Relaxed structures from a DFT study of these cases:
- rutile TiO2 with 2 In for Ti and 1 Mo for Ti in 8 formula units; lowest arrangement found, stress-free
- anatase TiO2 with 2 In for Ti and 1 Mo for Ti in 8 formula units; lowest arrangement found, stress-free
- α-PbO2-type TiO2 with 2 In for Ti and 1 Mo for Ti in 8 formula units; lowest arrangement found, stress-free

They can include metastable forms, forms that only their symmetry keeps from distorting, and reference structures, such as a clean host or a free molecule. Many lattices were held, and may come from another functional. Learned potentials proposed many of the starting structures, and made any amorphous part.

A crystal, started in the rutile structure (In2MoTi5O16), loosely relaxed in PBEsol with the lattice free:
{"group": "Cm", "cell": {"a": 13.991, "b": 6.473, "c": 6.874, "beta": 119.42}, "sites": [["In", "2a", 0.1349, 0, 0.6004], ["In", "2a", 0.1388, 0.5, 0.1388], ["Mo", "2a", 0.0076, 0, 0.9579], ["O", "2a", 0.1256, 0, 0.9201], ["O", "2a", 0.1341, 0.5, 0.8092], ["O", "2a", 0.1364, 0, 0.293], ["O", "2a", 0.1372, 0.5, 0.4506], ["O", "2a", 0.3865, 0, 0.1821], ["O", "2a", 0.3866, 0, 0.5647], ["O", "2a", 0.3901, 0.5, 0.0624], ["O", "2a", 0.391, 0.5, 0.6877], ["O", "4b", 0.0011, 0.294, 0.9914], ["O", "4b", 0.2724, 0.2051, 0.7639], ["O", "4b", 0.273, 0.2957, 0.2517], ["O", "4b", 0.4992, 0.2958, 0.4815], ["Ti", "2a", 0.0094, 0.5, 0.5138], ["Ti", "2a", 0.2485, 0.5, 0.7433], ["Ti", "2a", 0.2692, 0, 0.2857], ["Ti", "2a", 0.3811, 0, 0.9161], ["Ti", "2a", 0.3865, 0.5, 0.3227]]}

A crystal, started in the rutile structure (In2MoTi5O16), relaxed in PBEsol with the lattice free:
{"group": "Imm2", "cell": {"a": 6.501, "b": 12.217, "c": 6.848}, "sites": [["In", "4d", 0, 0.3686, 0.9842], ["Mo", "2a", 0, 0, 0.5453], ["O", "4c", 0.1911, 0, 0.0126], ["O", "4c", 0.2176, 0.5, 0.9837], ["O", "4d", 0, 0.1168, 0.696], ["O", "4d", 0, 0.1303, 0.3148], ["O", "4d", 0, 0.3775, 0.6726], ["O", "4d", 0, 0.3815, 0.3047], ["O", "8e", 0.2037, 0.2339, 0.9998], ["Ti", "2b", 0, 0.5, 0.5091], ["Ti", "4d", 0, 0.1214, 0.0461], ["Ti", "4d", 0, 0.2668, 0.4713]]}

A crystal, started in the rutile structure (In2MoTi5O16), relaxed in r2SCAN+rVV10 with the lattice free:
{"group": "Imm2", "cell": {"a": 6.485, "b": 12.259, "c": 6.817}, "sites": [["In", "4d", 0, 0.3689, 0.9844], ["Mo", "2a", 0, 0, 0.547], ["O", "4c", 0.1915, 0, 0.0122], ["O", "4c", 0.2182, 0.5, 0.9835], ["O", "4d", 0, 0.1168, 0.6975], ["O", "4d", 0, 0.1305, 0.3143], ["O", "4d", 0, 0.3776, 0.6734], ["O", "4d", 0, 0.3814, 0.3037], ["O", "8e", 0.2036, 0.2345, 0.9998], ["Ti", "2b", 0, 0.5, 0.5089], ["Ti", "4d", 0, 0.1217, 0.0447], ["Ti", "4d", 0, 0.2669, 0.4715]]}

A crystal, started in the rutile structure (In2MoTi5O16), relaxed in LDA with the lattice free:
{"group": "Imm2", "cell": {"a": 6.469, "b": 12.086, "c": 6.738}, "sites": [["In", "4d", 0, 0.3687, 0.986], ["Mo", "2a", 0, 0, 0.5439], ["O", "4c", 0.1918, 0, 0.0089], ["O", "4c", 0.2173, 0.5, 0.9865], ["O", "4d", 0, 0.1194, 0.696], ["O", "4d", 0, 0.128, 0.3146], ["O", "4d", 0, 0.3774, 0.6745], ["O", "4d", 0, 0.3806, 0.3049], ["O", "8e", 0.2043, 0.234, 0.9998], ["Ti", "2b", 0, 0.5, 0.506], ["Ti", "4d", 0, 0.1214, 0.0412], ["Ti", "4d", 0, 0.2647, 0.4756]]}

A crystal, started in the columbite structure (In2MoTi5O16), loosely relaxed in PBEsol with the lattice free:
{"group": "C2", "cell": {"a": 9.271, "b": 11.342, "c": 5.001, "beta": 91.17}, "sites": [["In", "2a", 0, 0.4194, 0], ["In", "2b", 0, 0.1001, 0.5], ["Mo", "2a", 0, 0.9131, 0], ["O", "4c", 0.1108, 0.9424, 0.3136], ["O", "4c", 0.1156, 0.5719, 0.8254], ["O", "4c", 0.1198, 0.0591, 0.8557], ["O", "4c", 0.1227, 0.4492, 0.3618], ["O", "4c", 0.1262, 0.8185, 0.8381], ["O", "4c", 0.1317, 0.6932, 0.3313], ["O", "4c", 0.1468, 0.3046, 0.8133], ["O", "4c", 0.1489, 0.2091, 0.3051], ["Ti", "2b", 0, 0.5966, 0.5], ["Ti", "4c", 0.2388, 0.3362, 0.5021], ["Ti", "4c", 0.2478, 0.6643, 0.0122]]}

A crystal, started in the columbite structure (2 In, 1 Mo, 16 O and 5 Ti atoms), relaxed in PBEsol with the lattice free:
24
Lattice="0.0325 0.0065 4.9882 4.6157 5.6396 0.0372 -4.668 5.683 -0.0228" pbc="T T T"
O -1.383 7.955 0.234
O -1.212 2.115 0.415
O -1.059 4.942 0.361
O 3.511 5.025 0.569
Ti 2.261 3.853 1.25
In 0.048 6.659 1.211
Ti -0.152 0.972 1.316
Ti -2.332 3.848 1.288
O -3.512 5.065 1.93
O 1.265 2.126 2.138
O 1.065 4.921 2.127
O 1.332 7.954 2.219
O -1.391 9.038 2.782
O -1.202 3.561 2.9
O 3.588 6.396 2.935
O -1.177 6.32 3.013
Mo -2.343 7.509 3.683
Ti 0.016 4.589 3.79
Ti 2.27 7.563 3.806
In -0.013 10.283 3.751
O 1.122 6.276 4.403
O 1.258 3.482 4.591
O -3.53 6.466 4.56
O 1.36 9.038 4.722

A crystal, started in the columbite structure (2 In, 1 Mo, 16 O and 5 Ti atoms), loosely relaxed in r2SCAN+rVV10 with the lattice free:
24
Lattice="0.035 0.0067 4.9901 4.6127 5.6273 0.0398 -4.6668 5.6722 -0.025" pbc="T T T"
O -1.382 7.941 0.217
O -1.207 2.118 0.421
O -1.063 4.947 0.362
O 3.509 5.014 0.564
In 0.049 6.663 1.209
Ti -0.155 0.961 1.318
Ti -2.325 3.845 1.289
Ti 2.253 3.848 1.253
O -3.506 5.06 1.94
O 1.261 2.127 2.139
O 1.065 4.924 2.124
O 1.325 7.945 2.235
O -1.388 9.016 2.771
O -1.196 3.55 2.906
O 3.584 6.369 2.941
O -1.177 6.308 3
Mo -2.345 7.481 3.679
Ti 0.021 4.587 3.793
Ti 2.278 7.545 3.809
In -0.013 10.244 3.753
O 1.127 6.262 4.415
O 1.253 3.474 4.592
O -3.526 6.441 4.557
O 1.355 9.013 4.738

A crystal, started in the columbite structure (2 In, 1 Mo, 16 O and 5 Ti atoms), loosely relaxed in LDA with the lattice free:
24
Lattice="0.0342 0.0061 4.9509 4.5798 5.5828 0.0383 -4.622 5.6179 -0.0249" pbc="T T T"
O -1.36 7.865 0.24
O -1.203 2.104 0.411
O -1.046 4.893 0.36
O 3.483 4.976 0.564
Ti 2.245 3.808 1.235
In 0.056 6.589 1.205
Ti -0.141 0.959 1.303
Ti -2.304 3.799 1.276
O -3.479 5.019 1.91
O 1.256 2.107 2.115
O 1.058 4.869 2.113
O 1.322 7.874 2.204
O -1.364 8.936 2.76
O -1.192 3.515 2.878
O 3.563 6.327 2.917
O -1.152 6.237 2.994
Mo -2.315 7.43 3.655
In -0.002 10.176 3.719
Ti 0.018 4.55 3.759
Ti 2.264 7.485 3.78
O 1.119 6.203 4.37
O -3.501 6.389 4.53
O 1.256 3.44 4.553
O 1.35 8.943 4.687
